Relaxed crystal structures

CsZnAlTe3 (P2221), relaxed in HSE06+D3:
{"group": "P222_1", "cell": {"a": 6.007, "b": 10.76, "c": 5.998}, "sites": [["Cs", "2b", 0.2462, 0.5, 0], ["Zn", "2c", 0, 0.1508, 0.25], ["Al", "2d", 0.5, 0.8533, 0.25], ["Te", "2a", 0.2498, 0, 0], ["Te", "4e", 0.7457, 0.2845, 0.9937]]}

CsZn2AlTe4 (C2221), relaxed in HSE06+D3:
{"group": "C222_1", "cell": {"a": 6.024, "b": 27.589, "c": 5.999}, "sites": [["Cs", "4a", 0.7453, 0, 0], ["Al", "4b", 0, 0.1376, 0.25], ["Zn", "4b", 0, 0.3636, 0.25], ["Zn", "4b", 0, 0.7501, 0.25], ["Te", "8c", 0.2442, 0.0841, 0.0041], ["Te", "8c", 0.751, 0.1949, 0.0013]]}

CsZn2AlTe4 (C2221), relaxed in HSEsol:
{"group": "C222_1", "cell": {"a": 6.068, "b": 27.834, "c": 6.045}, "sites": [["Cs", "4a", 0.7466, 0, 0], ["Al", "4b", 0, 0.1381, 0.25], ["Zn", "4b", 0, 0.363, 0.25], ["Zn", "4b", 0, 0.75, 0.25], ["Te", "8c", 0.245, 0.0852, 0.0041], ["Te", "8c", 0.7507, 0.1953, 0.0007]]}

CsLiZnAl2Te5 (P2221), relaxed in HSE06+D3:
{"group": "P222_1", "cell": {"a": 6.056, "b": 16.691, "c": 6.032}, "sites": [["Cs", "2b", 0.757, 0.5, 0], ["Al", "2c", 0, 0.0909, 0.25], ["Li", "2d", 0.5, 0.9122, 0.25], ["Al", "2d", 0.5, 0.2744, 0.25], ["Zn", "2c", 0, 0.7251, 0.25], ["Te", "2a", 0.2425, 0, 0], ["Te", "4e", 0.7462, 0.1789, 0.0029], ["Te", "4e", 0.2593, 0.3617, -0.0008]]}

CsZnSi3As5 (P2221), relaxed in HSE06+D3:
{"group": "P222_1", "cell": {"a": 5.421, "b": 15.812, "c": 5.377}, "sites": [["Cs", "2b", 0.7523, 0.5, 0], ["Si", "2c", 0, 0.0883, 0.25], ["Zn", "2d", 0.5, 0.9129, 0.25], ["Si", "2d", 0.5, 0.2694, 0.25], ["Si", "2c", 0, 0.7327, 0.25], ["As", "2a", 0.2403, 0, 0], ["As", "4e", 0.7485, 0.1758, 0.0063], ["As", "4e", 0.2548, 0.3515, -0.0087]]}

CsYZn2Te4 (P-3m1), relaxed in HSE06+D3:
{"group": "P-3m1", "cell": {"a": 4.329, "c": 15.92}, "sites": [["Y", "1a", 0, 0, 0], ["Cs", "1b", 0, 0, 0.5], ["Zn", "2d", "1/3", "2/3", 0.2701], ["Te", "2d", "1/3", "2/3", 0.1068], ["Te", "2d", "1/3", "2/3", 0.6732]]}

CsLiZn2Al2Te6 (C2221), relaxed in HSE06+D3:
{"group": "C222_1", "cell": {"a": 5.989, "b": 39.97, "c": 5.99}, "sites": [["Cs", "4a", 0.7482, 0, 0], ["Al", "4b", 0, 0.0969, 0.25], ["Al", "4b", 0, 0.4031, 0.25], ["Li", "4b", 0, 0.8265, 0.25], ["Zn", "4b", 0, 0.6785, 0.25], ["Zn", "4b", 0, 0.25, 0.25], ["Te", "8c", 0.2474, 0.0582, -0.0023], ["Te", "8c", 0.747, 0.1353, 0.0029], ["Te", "8c", 0.2435, 0.2116, -0.0065]]}

CsLiZn3Al2Te7 (P2221), relaxed in HSE06+D3:
{"group": "P222_1", "cell": {"a": 5.997, "b": 23.001, "c": 5.997}, "sites": [["Cs", "2b", 0.2482, 0.5, 0], ["Zn", "2c", 0, 0.0659, 0.25], ["Zn", "2d", 0.5, 0.9337, 0.25], ["Li", "2d", 0.5, 0.1991, 0.25], ["Zn", "2c", 0, 0.8101, 0.25], ["Al", "2c", 0, 0.3318, 0.25], ["Al", "2d", 0.5, 0.6682, 0.25], ["Te", "2a", 0.251, 0, 0], ["Te", "4e", 0.7435, 0.1327, 0.0071], ["Te", "4e", 0.2468, 0.2651, -0.0032], ["Te", "4e", 0.7473, 0.3989, 0.0025]]}

CsCuZn2Al2Te6 (C2221), relaxed in HSE06+D3:
{"group": "C222_1", "cell": {"a": 5.97, "b": 39.628, "c": 5.971}, "sites": [["Cs", "4a", 0.7488, 0, 0], ["Al", "4b", 0, 0.0979, 0.25], ["Al", "4b", 0, 0.4022, 0.25], ["Cu", "4b", 0, 0.8262, 0.25], ["Zn", "4b", 0, 0.6783, 0.25], ["Zn", "4b", 0, 0.25, 0.25], ["Te", "8c", 0.2483, 0.0588, -0.0016], ["Te", "8c", 0.7517, 0.1369, -0.0017], ["Te", "8c", 0.2413, 0.2114, -0.0086]]}

CsZn2AlTe4 (P3221), relaxed in HSE06+D3:
{"group": "P3_221", "cell": {"a": 7.018, "c": 17.432}, "sites": [["Cs", "3a", 0.5267, 0, "2/3"], ["Al", "3b", 0.2692, 0, "1/6"], ["Zn", "6c", 0.5483, 0.6436, 0.2458], ["Te", "6c", 0.1835, 0.316, 0.1824], ["Te", "6c", 0.5234, 1.0022, 0.2759]]}

CsZn2AlTe4 (Ima2), relaxed in HSE06+D3:
{"group": "Ima2", "cell": {"a": 15.612, "b": 6.106, "c": 12.031}, "sites": [["Cs", "4b", 0.25, 0.2154, 0.125], ["Al", "4a", 0, 0, 0.5005], ["Zn", "4a", 0, 0, 0.2318], ["Zn", "4a", 0, 0, 0.7762], ["Te", "8c", 0.1025, 0.2263, 0.3755], ["Te", "8c", 0.1011, 0.7763, 0.6288]]}

CsZn2AlTe4 (Ima2), relaxed in HSEsol:
{"group": "Ima2", "cell": {"a": 16.14, "b": 6.189, "c": 12.159}, "sites": [["Cs", "4b", 0.25, 0.2117, 0.125], ["Al", "4a", 0, 0, 0.5018], ["Zn", "4a", 0, 0, 0.2322], ["Zn", "4a", 0, 0, 0.7777], ["Te", "8c", 0.0977, 0.2234, 0.3747], ["Te", "8c", 0.0963, 0.7794, 0.632]]}
